Relaxed structures from a DFT study of tBuNH2 adsorbed on bare cubic TaN(100), distorted

They can include metastable forms and reference structures, such as a clean host or a free molecule. Learned potentials proposed many of the starting structures, and made any amorphous part.

A slab (C4H11N49Ta48), relaxed in r2SCAN+rVV10 with the first 32 atoms held:
112
Lattice="12.4087 0 0 0 12.4087 0 0 0 26" pbc="T T F"
N 0 0 5
N 3.102 0 5
N 6.204 0 5
N 9.306 0 5
Ta 1.551 1.551 5
Ta 4.653 1.551 5
Ta 7.755 1.551 5
Ta 10.858 1.551 5
N 0 3.102 5
N 3.102 3.102 5
N 6.204 3.102 5
N 9.306 3.102 5
Ta 1.551 4.653 5
Ta 4.653 4.653 5
Ta 7.755 4.653 5
Ta 10.858 4.653 5
N 0 6.204 5
N 3.102 6.204 5
N 6.204 6.204 5
N 9.306 6.204 5
Ta 1.551 7.755 5
Ta 4.653 7.755 5
Ta 7.755 7.755 5
Ta 10.858 7.755 5
N 0 9.306 5
N 3.102 9.306 5
N 6.204 9.306 5
N 9.306 9.306 5
Ta 1.551 10.858 5
Ta 4.653 10.858 5
Ta 7.755 10.858 5
Ta 10.858 10.858 5
N 4.595 1.375 7.104
N 10.839 1.378 7.142
N 1.609 1.739 7.106
Ta 9.448 3.108 7.115
N 1.589 4.464 7.091
N 7.755 4.48 7.135
N 10.857 4.822 7.142
N 4.652 4.855 7.06
Ta 9.166 6.196 7.119
N 4.62 7.56 7.098
N 10.845 7.583 7.146
N 1.612 7.93 7.106
N 7.773 7.928 7.128
Ta 9.451 9.309 7.113
N 1.601 10.666 7.102
N 7.76 10.682 7.146
N 4.605 11.045 7.1
N 10.854 11.027 7.145
Ta 9.16 12.4 7.114
Ta 0.147 0 7.188
N 7.769 1.72 7.151
Ta 3.324 3.129 7.178
Ta 6.049 3.108 7.216
Ta 12.323 3.096 7.224
Ta 0.155 6.204 7.194
Ta 2.906 6.19 7.169
Ta 3.322 9.3 7.156
Ta 6.059 9.303 7.199
Ta 12.328 9.303 7.229
Ta 2.883 12.406 7.159
Ta 6.288 12.407 7.231
Ta 6.304 6.196 7.259
Ta 4.782 1.435 9.227
Ta 7.631 1.425 9.245
Ta 1.426 1.635 9.226
Ta 10.985 1.666 9.241
Ta 10.987 4.531 9.245
Ta 1.421 4.566 9.214
Ta 7.65 4.763 9.244
Ta 7.658 7.648 9.233
Ta 4.786 7.703 9.214
Ta 1.428 7.848 9.222
Ta 10.992 7.873 9.243
Ta 10.991 10.742 9.244
Ta 1.44 10.778 9.221
Ta 4.775 10.918 9.221
Ta 7.636 10.966 9.244
N 9.32 3.096 9.348
Ta 4.713 4.693 9.292
N 3.063 6.218 9.342
N 9.302 12.403 9.348
N 3.12 3.074 9.371
N 9.31 6.197 9.353
N 3.144 9.306 9.375
N 9.323 9.31 9.351
N 3.069 12.402 9.358
N 6.252 3.083 9.542
N 12.38 6.207 9.536
N 12.379 12.407 9.542
N 6.25 9.305 9.561
N 6.211 6.217 9.839
N 0.015 3.095 9.947
N 0.027 9.31 9.932
N 6.186 12.392 9.93
H 2.023 5.269 11.529
N 4.701 4.435 11.586
H 4.644 3.419 11.679
H 3.698 6.99 11.748
H 5.673 4.667 11.802
H 2.242 3.628 12.214
C 2.386 4.696 12.393
C 3.846 5.035 12.663
C 4.058 6.544 12.679
H 5.113 6.797 12.803
H 1.764 4.988 13.24
H 3.497 6.99 13.502
H 4.136 3.346 14
C 4.277 4.43 14
H 5.331 4.64 14.199
H 3.688 4.848 14.818

A slab (C4H11N49Ta48), relaxed in r2SCAN+rVV10 with the first 32 atoms held:
112
Lattice="12.4087 0 0 0 12.4087 0 0 0 26" pbc="T T F"
N 0 0 5
N 3.102 0 5
N 6.204 0 5
N 9.306 0 5
Ta 1.551 1.551 5
Ta 4.653 1.551 5
Ta 7.755 1.551 5
Ta 10.858 1.551 5
N 0 3.102 5
N 3.102 3.102 5
N 6.204 3.102 5
N 9.306 3.102 5
Ta 1.551 4.653 5
Ta 4.653 4.653 5
Ta 7.755 4.653 5
Ta 10.858 4.653 5
N 0 6.204 5
N 3.102 6.204 5
N 6.204 6.204 5
N 9.306 6.204 5
Ta 1.551 7.755 5
Ta 4.653 7.755 5
Ta 7.755 7.755 5
Ta 10.858 7.755 5
N 0 9.306 5
N 3.102 9.306 5
N 6.204 9.306 5
N 9.306 9.306 5
Ta 1.551 10.858 5
Ta 4.653 10.858 5
Ta 7.755 10.858 5
Ta 10.858 10.858 5
N 4.595 1.375 7.103
N 10.838 1.378 7.141
N 1.608 1.739 7.105
Ta 9.447 3.108 7.115
N 1.588 4.463 7.091
N 7.754 4.481 7.136
N 10.857 4.822 7.143
N 4.651 4.854 7.061
Ta 9.166 6.196 7.118
N 4.62 7.56 7.099
N 10.846 7.582 7.146
N 1.612 7.93 7.106
N 7.773 7.928 7.129
Ta 9.451 9.308 7.113
N 1.601 10.666 7.102
N 7.76 10.681 7.146
N 4.605 11.045 7.1
N 10.853 11.027 7.145
Ta 9.16 12.399 7.114
Ta 0.147 0 7.188
N 7.769 1.72 7.15
Ta 3.324 3.129 7.178
Ta 6.049 3.107 7.216
Ta 12.322 3.096 7.224
Ta 0.156 6.203 7.194
Ta 2.906 6.189 7.17
Ta 3.322 9.3 7.156
Ta 6.059 9.303 7.199
Ta 12.328 9.303 7.229
Ta 2.883 12.406 7.158
Ta 6.288 12.406 7.231
Ta 6.303 6.196 7.258
Ta 4.781 1.435 9.227
Ta 7.631 1.425 9.245
Ta 1.426 1.634 9.225
Ta 10.985 1.666 9.241
Ta 10.987 4.531 9.245
Ta 1.422 4.567 9.214
Ta 7.648 4.764 9.245
Ta 7.657 7.647 9.233
Ta 4.786 7.7 9.215
Ta 1.429 7.848 9.222
Ta 10.992 7.873 9.243
Ta 10.991 10.741 9.244
Ta 1.44 10.778 9.221
Ta 4.775 10.918 9.221
Ta 7.636 10.966 9.244
N 9.32 3.096 9.348
Ta 4.713 4.695 9.293
N 3.063 6.218 9.344
N 9.301 12.403 9.347
N 3.12 3.074 9.37
N 9.309 6.197 9.353
N 3.144 9.307 9.374
N 9.323 9.309 9.351
N 3.069 12.402 9.358
N 6.251 3.082 9.542
N 12.38 6.208 9.536
N 12.379 12.407 9.542
N 6.25 9.304 9.56
N 6.212 6.218 9.848
N 0.015 3.094 9.945
N 0.027 9.31 9.931
N 6.186 12.392 9.931
H 2.017 5.283 11.512
N 4.696 4.431 11.586
H 4.66 3.414 11.671
H 5.661 4.683 11.809
H 3.705 6.983 11.788
H 2.222 3.619 12.146
C 2.366 4.68 12.361
C 3.823 5.007 12.663
C 4.04 6.513 12.718
H 5.093 6.759 12.874
H 1.732 4.946 13.209
H 3.461 6.942 13.538
H 4.079 3.284 13.963
C 4.23 4.367 13.991
H 5.282 4.562 14.21
H 3.632 4.77 14.81

A slab (C4H11N49Ta48), relaxed in r2SCAN+rVV10 with the first 32 atoms held:
112
Lattice="12.4087 0 0 0 12.4087 0 0 0 26" pbc="T T F"
N 0 0 5
N 3.102 0 5
N 6.204 0 5
N 9.306 0 5
Ta 1.551 1.551 5
Ta 4.653 1.551 5
Ta 7.755 1.551 5
Ta 10.858 1.551 5
N 0 3.102 5
N 3.102 3.102 5
N 6.204 3.102 5
N 9.306 3.102 5
Ta 1.551 4.653 5
Ta 4.653 4.653 5
Ta 7.755 4.653 5
Ta 10.858 4.653 5
N 0 6.204 5
N 3.102 6.204 5
N 6.204 6.204 5
N 9.306 6.204 5
Ta 1.551 7.755 5
Ta 4.653 7.755 5
Ta 7.755 7.755 5
Ta 10.858 7.755 5
N 0 9.306 5
N 3.102 9.306 5
N 6.204 9.306 5
N 9.306 9.306 5
Ta 1.551 10.858 5
Ta 4.653 10.858 5
Ta 7.755 10.858 5
Ta 10.858 10.858 5
N 4.65 1.348 7.112
N 10.846 1.383 7.133
N 1.611 1.734 7.107
N 7.787 1.722 7.127
Ta 3.317 3.088 7.147
Ta 9.468 3.116 7.111
N 1.602 4.47 7.106
N 7.764 4.473 7.15
N 4.602 4.837 7.105
N 10.858 4.837 7.146
Ta 9.154 6.193 7.117
N 4.595 7.567 7.099
N 10.828 7.597 7.147
N 7.778 7.924 7.137
N 1.613 7.951 7.106
Ta 9.449 9.337 7.122
N 1.596 10.684 7.109
N 7.734 10.684 7.093
N 10.88 11.036 7.13
N 4.666 11.061 7.101
Ta 9.169 12.381 7.133
Ta 0.159 0.009 7.188
Ta 2.914 -0.001 7.155
Ta 6.069 3.101 7.211
Ta 12.331 3.107 7.225
Ta 0.14 6.218 7.192
Ta 2.883 6.209 7.157
Ta 6.289 6.199 7.227
Ta 3.313 9.329 7.154
Ta 6.067 9.303 7.219
Ta 12.333 9.305 7.224
Ta 6.349 12.399 7.282
Ta 7.656 1.467 9.216
Ta 1.438 1.632 9.22
Ta 4.741 1.574 9.211
Ta 10.999 1.672 9.236
Ta 10.992 4.543 9.243
Ta 1.441 4.571 9.225
Ta 4.773 4.707 9.225
Ta 7.638 4.756 9.245
Ta 7.624 7.626 9.244
Ta 4.763 7.683 9.219
Ta 1.441 7.843 9.226
Ta 10.994 7.871 9.248
Ta 11.007 10.739 9.229
Ta 1.441 10.773 9.225
Ta 4.715 10.815 9.207
N 3.071 0 9.341
N 9.35 0.02 9.335
N 9.301 6.202 9.346
Ta 7.71 10.965 9.289
N 3.141 3.116 9.401
N 9.325 3.107 9.352
N 3.072 6.199 9.351
N 3.139 9.285 9.418
N 9.326 9.305 9.355
N 12.397 0.002 9.537
N 12.384 6.207 9.544
N 6.248 3.106 9.605
N 6.236 9.288 9.567
N 6.1 12.406 9.665
N 0.026 3.105 9.93
N 6.173 6.197 9.901
N 0.025 9.304 9.948
H 8.48 1.047 11.621
N 7.708 10.773 11.586
H 7.994 9.798 11.696
H 10.258 11.808 11.659
H 6.702 10.768 11.766
H 6.913 0.763 12.432
C 7.994 0.628 12.513
H 10.137 10.31 12.615
C 9.871 11.37 12.584
C 8.364 11.567 12.676
H 8.353 1.206 13.366
H 10.369 11.868 13.418
C 7.849 11.046 14.019
H 8.083 9.986 14.137
H 6.766 11.171 14.095
H 8.311 11.59 14.844

A slab (C4H11N49Ta48), relaxed in r2SCAN+rVV10 with the first 32 atoms held:
112
Lattice="12.4087 0 0 0 12.4087 0 0 0 26" pbc="T T F"
N 0 0 5
N 3.102 0 5
N 6.204 0 5
N 9.306 0 5
Ta 1.551 1.551 5
Ta 4.653 1.551 5
Ta 7.755 1.551 5
Ta 10.858 1.551 5
N 0 3.102 5
N 3.102 3.102 5
N 6.204 3.102 5
N 9.306 3.102 5
Ta 1.551 4.653 5
Ta 4.653 4.653 5
Ta 7.755 4.653 5
Ta 10.858 4.653 5
N 0 6.204 5
N 3.102 6.204 5
N 6.204 6.204 5
N 9.306 6.204 5
Ta 1.551 7.755 5
Ta 4.653 7.755 5
Ta 7.755 7.755 5
Ta 10.858 7.755 5
N 0 9.306 5
N 3.102 9.306 5
N 6.204 9.306 5
N 9.306 9.306 5
Ta 1.551 10.858 5
Ta 4.653 10.858 5
Ta 7.755 10.858 5
Ta 10.858 10.858 5
N 4.65 1.351 7.108
N 10.848 1.381 7.139
N 1.605 1.727 7.11
N 7.784 1.734 7.118
Ta 3.311 3.09 7.144
Ta 9.472 3.113 7.112
N 1.6 4.468 7.106
N 7.767 4.477 7.147
N 4.601 4.838 7.106
N 10.857 4.835 7.145
Ta 9.154 6.197 7.118
N 4.598 7.574 7.104
N 10.838 7.586 7.148
N 7.774 7.925 7.14
N 1.608 7.95 7.107
Ta 9.461 9.319 7.117
N 1.595 10.681 7.11
N 7.753 10.685 7.099
N 10.861 11.032 7.134
N 4.666 11.066 7.098
Ta 9.163 12.395 7.133
Ta 0.153 0.003 7.189
Ta 6.07 3.105 7.213
Ta 12.33 3.103 7.228
Ta 0.141 6.212 7.194
Ta 2.884 6.208 7.154
Ta 6.288 6.202 7.229
Ta 3.309 9.33 7.153
Ta 6.074 9.308 7.225
Ta 12.329 9.304 7.229
Ta 2.914 12.406 7.154
Ta 6.355 12.407 7.275
Ta 7.667 1.463 9.21
Ta 1.435 1.63 9.222
Ta 4.728 1.597 9.203
Ta 10.996 1.669 9.242
Ta 10.992 4.544 9.244
Ta 1.445 4.571 9.225
Ta 4.771 4.707 9.225
Ta 7.638 4.751 9.244
Ta 7.632 7.625 9.245
Ta 4.766 7.684 9.224
Ta 1.449 7.836 9.225
Ta 10.994 7.868 9.247
Ta 11.016 10.742 9.242
Ta 1.45 10.78 9.22
Ta 4.712 10.795 9.197
N 3.071 0.001 9.339
N 9.341 0.013 9.334
N 9.305 6.199 9.347
N 9.33 9.307 9.348
Ta 7.678 10.958 9.287
N 3.138 3.118 9.41
N 9.325 3.105 9.354
N 3.074 6.199 9.355
N 3.14 9.281 9.428
N 12.398 0.001 9.54
N 12.388 6.206 9.548
N 6.084 0.006 9.619
N 6.248 3.107 9.607
N 6.244 9.279 9.58
N 0.025 3.107 9.929
N 6.176 6.196 9.898
N 0.032 9.304 9.924
H 7.213 1.122 11.632
H 9.027 10.744 11.57
N 8.006 10.815 11.558
H 7.681 9.866 11.754
H 8.945 0.844 12.021
H 5.535 11.803 12.054
C 7.919 0.733 12.379
C 7.594 11.688 12.707
C 6.101 11.499 12.937
H 5.868 10.455 13.163
H 7.794 1.359 13.264
H 9.457 11.394 13.785
H 5.773 12.109 13.78
C 8.385 11.252 13.941
H 8.205 10.198 14.164
H 8.089 11.839 14.813

A slab (C4H11N49Ta48), relaxed in rev-vdW-DF2 with the first 32 atoms held:
112
Lattice="12.4534 0 0 0 12.4534 0 0 0 26.0936" pbc="T T F"
N 0 0 5.018
N 3.113 0 5.018
N 6.226 0 5.018
N 9.339 0 5.018
Ta 1.557 1.557 5.018
Ta 4.67 1.557 5.018
Ta 7.783 1.557 5.018
Ta 10.897 1.557 5.018
N 0 3.113 5.018
N 3.113 3.113 5.018
N 6.226 3.113 5.018
N 9.339 3.113 5.018
Ta 1.557 4.67 5.018
Ta 4.67 4.67 5.018
Ta 7.783 4.67 5.018
Ta 10.897 4.67 5.018
N 0 6.226 5.018
N 3.113 6.226 5.018
N 6.226 6.226 5.018
N 9.339 6.226 5.018
Ta 1.557 7.783 5.018
Ta 4.67 7.783 5.018
Ta 7.783 7.783 5.018
Ta 10.897 7.783 5.018
N 0 9.339 5.018
N 3.113 9.339 5.018
N 6.226 9.339 5.018
N 9.339 9.339 5.018
Ta 1.557 10.897 5.018
Ta 4.67 10.897 5.018
Ta 7.783 10.897 5.018
Ta 10.897 10.897 5.018
N 4.635 1.384 7.148
N 1.589 1.737 7.149
N 1.577 4.486 7.134
N 4.674 4.857 7.096
N 4.65 7.597 7.141
N 1.583 10.714 7.145
N 4.64 11.078 7.148
Ta 0.131 0.001 7.229
Ta 2.923 -0.001 7.18
N 10.88 1.388 7.165
N 7.792 1.722 7.169
Ta 3.305 3.131 7.2
Ta 9.476 3.116 7.161
N 7.78 4.501 7.155
N 10.893 4.835 7.165
Ta 0.137 6.225 7.23
Ta 2.94 6.211 7.19
Ta 9.202 6.221 7.165
N 10.886 7.613 7.165
N 7.795 7.95 7.156
N 1.595 7.952 7.151
Ta 3.299 9.338 7.177
Ta 6.096 9.339 7.239
Ta 9.478 9.338 7.162
N 7.788 10.727 7.168
N 10.892 11.06 7.167
Ta 9.198 12.447 7.159
Ta 6.321 -0.001 7.261
Ta 6.08 3.121 7.255
Ta 12.354 3.108 7.253
Ta 6.335 6.218 7.281
Ta 12.359 9.334 7.257
Ta 1.451 4.623 9.25
Ta 4.767 1.484 9.272
Ta 7.687 1.461 9.277
Ta 1.463 1.599 9.269
Ta 10.998 1.643 9.278
Ta 10.995 4.579 9.278
Ta 4.707 4.677 9.333
Ta 7.716 4.754 9.274
Ta 7.71 7.707 9.273
Ta 1.461 7.832 9.266
Ta 4.771 7.792 9.255
Ta 10.997 7.873 9.276
Ta 11 10.811 9.278
Ta 1.476 10.862 9.263
Ta 4.761 10.906 9.268
Ta 7.695 10.97 9.278
N 3.128 3.087 9.436
N 9.341 3.106 9.413
N 3.074 6.239 9.403
N 9.355 6.224 9.417
N 3.151 9.34 9.444
N 9.343 9.345 9.421
N 3.08 12.447 9.421
N 9.347 12.449 9.409
N 6.269 3.095 9.58
N 12.429 6.229 9.593
N 6.269 9.34 9.632
N 12.43 12.452 9.601
N 6.208 6.234 9.72
N 0.025 3.109 9.839
N 0.033 9.345 9.816
N 6.2 12.433 9.806
N 4.773 4.415 11.633
H 4.659 3.392 11.718
H 2.126 5.3 11.682
H 5.776 4.579 11.817
H 3.872 7.02 11.845
H 2.316 3.684 12.445
C 2.51 4.76 12.567
C 3.998 5.049 12.76
C 4.268 6.553 12.761
H 5.346 6.768 12.826
H 1.936 5.119 13.434
H 3.769 7.024 13.621
H 4.303 3.338 14.084
C 4.482 4.424 14.075
H 5.56 4.598 14.219
H 3.949 4.864 14.93

A slab (C4H11N49Ta48), relaxed in vdW-DF2 with the first 32 atoms held:
112
Lattice="12.7711 0 0 0 12.7711 0 0 0 26.7592" pbc="T T F"
N 0 0 5.146
N 3.193 0 5.146
N 6.385 0 5.146
N 9.578 0 5.146
Ta 1.596 1.596 5.146
Ta 4.789 1.596 5.146
Ta 7.981 1.596 5.146
Ta 11.175 1.596 5.146
N 0 3.193 5.146
N 3.193 3.193 5.146
N 6.385 3.193 5.146
N 9.578 3.193 5.146
Ta 1.596 4.789 5.146
Ta 4.789 4.789 5.146
Ta 7.981 4.789 5.146
Ta 11.175 4.789 5.146
N 0 6.385 5.146
N 3.193 6.385 5.146
N 6.385 6.385 5.146
N 9.578 6.385 5.146
Ta 1.596 7.981 5.146
Ta 4.789 7.981 5.146
Ta 7.981 7.981 5.146
Ta 11.175 7.981 5.146
N 0 9.578 5.146
N 3.193 9.578 5.146
N 6.385 9.578 5.146
N 9.578 9.578 5.146
Ta 1.596 11.175 5.146
Ta 4.789 11.175 5.146
Ta 7.981 11.175 5.146
Ta 11.175 11.175 5.146
N 4.729 1.406 7.324
N 1.666 1.807 7.324
Ta 9.654 3.31 7.331
N 1.644 4.622 7.316
N 4.761 4.977 7.286
Ta 9.495 6.263 7.33
N 4.728 7.777 7.327
N 8.045 8.097 7.339
N 1.664 8.183 7.328
Ta 9.654 9.717 7.331
N 1.651 11.007 7.33
N 4.742 11.347 7.324
Ta 9.512 12.634 7.335
Ta 0.188 0.032 7.404
Ta 2.956 0.016 7.376
N 11.123 1.488 7.354
N 8.034 1.686 7.362
Ta 3.441 3.199 7.395
Ta 6.198 3.175 7.434
N 7.896 4.621 7.373
N 11.254 4.954 7.379
Ta 0.181 6.418 7.406
Ta 2.962 6.396 7.386
N 11.117 7.888 7.354
Ta 6.203 9.546 7.405
Ta 3.435 9.568 7.376
N 7.885 11.015 7.376
N 11.28 11.336 7.384
Ta 12.717 3.204 7.498
Ta 6.435 6.357 7.512
Ta 12.728 9.593 7.511
Ta 6.437 12.753 7.517
Ta 7.851 1.427 9.547
Ta 1.444 1.733 9.546
Ta 11.321 1.754 9.541
Ta 1.429 4.696 9.525
Ta 4.963 7.832 9.542
Ta 7.852 7.824 9.531
Ta 1.447 8.12 9.547
Ta 11.321 8.149 9.543
Ta 1.459 11.083 9.549
Ta 4.936 11.242 9.547
Ta 4.952 1.421 9.556
N 3.187 3.2 9.597
N 9.613 3.184 9.598
Ta 11.312 4.65 9.569
Ta 4.879 4.848 9.626
Ta 7.837 4.925 9.576
N 3.174 6.387 9.593
N 9.545 6.374 9.601
N 3.207 9.583 9.592
N 9.612 9.587 9.603
Ta 11.322 11.05 9.572
Ta 7.854 11.294 9.568
N 3.186 12.765 9.59
N 9.564 12.76 9.607
N 12.744 0.023 9.793
N 6.446 3.144 9.793
N 12.726 6.413 9.786
N 6.427 9.549 9.791
N 0.011 3.202 10.304
N 6.432 6.401 10.306
N 0.022 9.595 10.294
N 6.379 12.735 10.292
N 4.91 4.512 12.001
H 4.933 3.489 12.068
H 2.149 5.04 12.091
H 5.871 4.812 12.191
H 3.697 6.996 12.297
H 2.541 3.468 12.817
C 2.6 4.549 12.961
C 4.05 5.022 13.163
C 4.127 6.561 13.202
H 5.16 6.904 13.293
H 1.993 4.815 13.83
H 3.563 6.936 14.059
H 4.584 3.333 14.452
C 4.621 4.426 14.472
H 5.66 4.732 14.62
H 4.04 4.768 15.332
